Relaxed structures from a DFT study of a single Cu adatom on two layers of pseudomorphic Co on Cu(111)

They can include metastable forms and reference structures, such as a clean host or a free molecule. Learned potentials proposed many of the starting structures, and made any amorphous part.

A clean slab (Co32Cu48, net moment 59.2 μB), relaxed in r2SCAN+rVV10 with the first 32 atoms held:
80
Lattice="10.0709 0 0 5.0354 8.7217 0 0 0 23.7" pbc="T T F"
Cu 1.259 0.727 2
Cu 3.777 0.727 2
Cu 6.294 0.727 2
Cu 8.812 0.727 2
Cu 2.518 2.907 2
Cu 5.035 2.907 2
Cu 7.553 2.907 2
Cu 10.071 2.907 2
Cu 3.777 5.088 2
Cu 6.294 5.088 2
Cu 8.812 5.088 2
Cu 11.33 5.088 2
Cu 5.035 7.268 2
Cu 7.553 7.268 2
Cu 10.071 7.268 2
Cu 12.589 7.268 2
Cu 2.518 1.454 4.056
Cu 5.035 1.454 4.056
Cu 7.553 1.454 4.056
Cu 10.071 1.454 4.056
Cu 3.777 3.634 4.056
Cu 6.294 3.634 4.056
Cu 8.812 3.634 4.056
Cu 11.33 3.634 4.056
Cu 5.035 5.814 4.056
Cu 7.553 5.814 4.056
Cu 10.071 5.814 4.056
Cu 12.589 5.814 4.056
Cu 6.294 7.995 4.056
Cu 8.812 7.995 4.056
Cu 11.33 7.995 4.056
Cu 13.848 7.995 4.056
Cu 0 0 6.099
Cu 2.518 0 6.099
Cu 5.035 0 6.099
Cu 7.553 0 6.099
Cu 1.259 2.18 6.099
Cu 3.777 2.18 6.099
Cu 6.294 2.18 6.099
Cu 8.812 2.18 6.099
Cu 2.518 4.361 6.099
Cu 5.035 4.361 6.099
Cu 7.553 4.361 6.099
Cu 10.071 4.361 6.099
Cu 3.777 6.541 6.099
Cu 6.294 6.541 6.099
Cu 8.812 6.541 6.099
Cu 11.33 6.541 6.099
Co 1.259 0.727 8.18
Co 3.777 0.727 8.18
Co 6.294 0.727 8.18
Co 8.812 0.727 8.18
Co 2.518 2.907 8.18
Co 5.035 2.907 8.18
Co 7.553 2.907 8.18
Co 10.071 2.907 8.18
Co 3.777 5.088 8.18
Co 6.294 5.088 8.18
Co 8.812 5.088 8.18
Co 11.33 5.088 8.18
Co 5.035 7.268 8.18
Co 7.553 7.268 8.18
Co 10.071 7.268 8.18
Co 12.589 7.268 8.18
Co 2.518 1.454 10.071
Co 5.035 1.454 10.071
Co 7.553 1.454 10.071
Co 10.071 1.454 10.071
Co 3.777 3.634 10.071
Co 6.294 3.634 10.071
Co 8.812 3.634 10.071
Co 11.33 3.634 10.071
Co 5.035 5.814 10.071
Co 7.553 5.814 10.071
Co 10.071 5.814 10.071
Co 12.589 5.814 10.071
Co 6.294 7.995 10.071
Co 8.812 7.995 10.071
Co 11.33 7.995 10.071
Co 13.848 7.995 10.071

A clean slab (Co32Cu48, net moment 53.4 μB), relaxed in PBEsol with the first 32 atoms held:
80
Lattice="10.08 0 0 5.04 8.7295 0 0 0 23.7213" pbc="T T F"
Cu 1.26 0.727 2.002
Cu 3.78 0.727 2.002
Cu 6.3 0.727 2.002
Cu 8.82 0.727 2.002
Cu 2.52 2.91 2.002
Cu 5.04 2.91 2.002
Cu 7.56 2.91 2.002
Cu 10.08 2.91 2.002
Cu 3.78 5.092 2.002
Cu 6.3 5.092 2.002
Cu 8.82 5.092 2.002
Cu 11.34 5.092 2.002
Cu 5.04 7.275 2.002
Cu 7.56 7.275 2.002
Cu 10.08 7.275 2.002
Cu 12.6 7.275 2.002
Cu 2.52 1.455 4.059
Cu 5.04 1.455 4.059
Cu 7.56 1.455 4.059
Cu 10.08 1.455 4.059
Cu 3.78 3.637 4.059
Cu 6.3 3.637 4.059
Cu 8.82 3.637 4.059
Cu 11.34 3.637 4.059
Cu 5.04 5.82 4.059
Cu 7.56 5.82 4.059
Cu 10.08 5.82 4.059
Cu 12.6 5.82 4.059
Cu 6.3 8.002 4.059
Cu 8.82 8.002 4.059
Cu 11.34 8.002 4.059
Cu 13.86 8.002 4.059
Cu 0 0 6.109
Cu 2.52 0 6.109
Cu 5.04 0 6.109
Cu 7.56 0 6.109
Cu 1.26 2.182 6.109
Cu 3.78 2.182 6.109
Cu 6.3 2.182 6.109
Cu 8.82 2.182 6.109
Cu 2.52 4.365 6.109
Cu 5.04 4.365 6.109
Cu 7.56 4.365 6.109
Cu 10.08 4.365 6.109
Cu 3.78 6.547 6.109
Cu 6.3 6.547 6.109
Cu 8.82 6.547 6.109
Cu 11.34 6.547 6.109
Co 1.26 0.727 8.173
Co 3.78 0.727 8.173
Co 6.3 0.727 8.173
Co 8.82 0.727 8.173
Co 2.52 2.91 8.173
Co 5.04 2.91 8.173
Co 7.56 2.91 8.173
Co 10.08 2.91 8.173
Co 3.78 5.092 8.173
Co 6.3 5.092 8.173
Co 8.82 5.092 8.173
Co 11.34 5.092 8.173
Co 5.04 7.275 8.173
Co 7.56 7.275 8.173
Co 10.08 7.275 8.173
Co 12.6 7.275 8.173
Co 2.52 1.455 10.045
Co 5.04 1.455 10.045
Co 7.56 1.455 10.045
Co 10.08 1.455 10.045
Co 3.78 3.637 10.045
Co 6.3 3.637 10.045
Co 8.82 3.637 10.045
Co 11.34 3.637 10.045
Co 5.04 5.82 10.045
Co 7.56 5.82 10.045
Co 10.08 5.82 10.045
Co 12.6 5.82 10.045
Co 6.3 8.002 10.045
Co 8.82 8.002 10.045
Co 11.34 8.002 10.045
Co 13.86 8.002 10.045

A clean slab (Co32Cu48, net moment 56.5 μB), relaxed in RPBE with the first 32 atoms held:
80
Lattice="10.3891 0 0 5.1946 8.9972 0 0 0 24.4489" pbc="T T F"
Cu 1.299 0.75 2.063
Cu 3.896 0.75 2.063
Cu 6.493 0.75 2.063
Cu 9.091 0.75 2.063
Cu 2.597 2.999 2.063
Cu 5.195 2.999 2.063
Cu 7.792 2.999 2.063
Cu 10.389 2.999 2.063
Cu 3.896 5.248 2.063
Cu 6.493 5.248 2.063
Cu 9.091 5.248 2.063
Cu 11.688 5.248 2.063
Cu 5.195 7.498 2.063
Cu 7.792 7.498 2.063
Cu 10.389 7.498 2.063
Cu 12.986 7.498 2.063
Cu 2.597 1.5 4.184
Cu 5.195 1.5 4.184
Cu 7.792 1.5 4.184
Cu 10.389 1.5 4.184
Cu 3.896 3.749 4.184
Cu 6.493 3.749 4.184
Cu 9.091 3.749 4.184
Cu 11.688 3.749 4.184
Cu 5.195 5.998 4.184
Cu 7.792 5.998 4.184
Cu 10.389 5.998 4.184
Cu 12.986 5.998 4.184
Cu 6.493 8.248 4.184
Cu 9.091 8.248 4.184
Cu 11.688 8.248 4.184
Cu 14.285 8.248 4.184
Cu 0 0 6.29
Cu 2.597 0 6.29
Cu 5.195 0 6.29
Cu 7.792 0 6.29
Cu 1.299 2.249 6.29
Cu 3.896 2.249 6.29
Cu 6.493 2.249 6.29
Cu 9.091 2.249 6.29
Cu 2.597 4.499 6.29
Cu 5.195 4.499 6.29
Cu 7.792 4.499 6.29
Cu 10.389 4.499 6.29
Cu 3.896 6.748 6.29
Cu 6.493 6.748 6.29
Cu 9.091 6.748 6.29
Cu 11.688 6.748 6.29
Co 1.299 0.75 8.417
Co 3.896 0.75 8.417
Co 6.493 0.75 8.417
Co 9.091 0.75 8.417
Co 2.597 2.999 8.417
Co 5.195 2.999 8.417
Co 7.792 2.999 8.417
Co 10.389 2.999 8.417
Co 3.896 5.248 8.417
Co 6.493 5.248 8.417
Co 9.091 5.248 8.417
Co 11.688 5.248 8.417
Co 5.195 7.498 8.417
Co 7.792 7.498 8.417
Co 10.389 7.498 8.417
Co 12.986 7.498 8.417
Co 2.597 1.5 10.323
Co 5.195 1.5 10.323
Co 7.792 1.5 10.323
Co 10.389 1.5 10.323
Co 3.896 3.749 10.323
Co 6.493 3.749 10.323
Co 9.091 3.749 10.323
Co 11.688 3.749 10.323
Co 5.195 5.998 10.323
Co 7.792 5.998 10.323
Co 10.389 5.998 10.323
Co 12.986 5.998 10.323
Co 6.493 8.248 10.323
Co 9.091 8.248 10.323
Co 11.688 8.248 10.323
Co 14.285 8.248 10.323
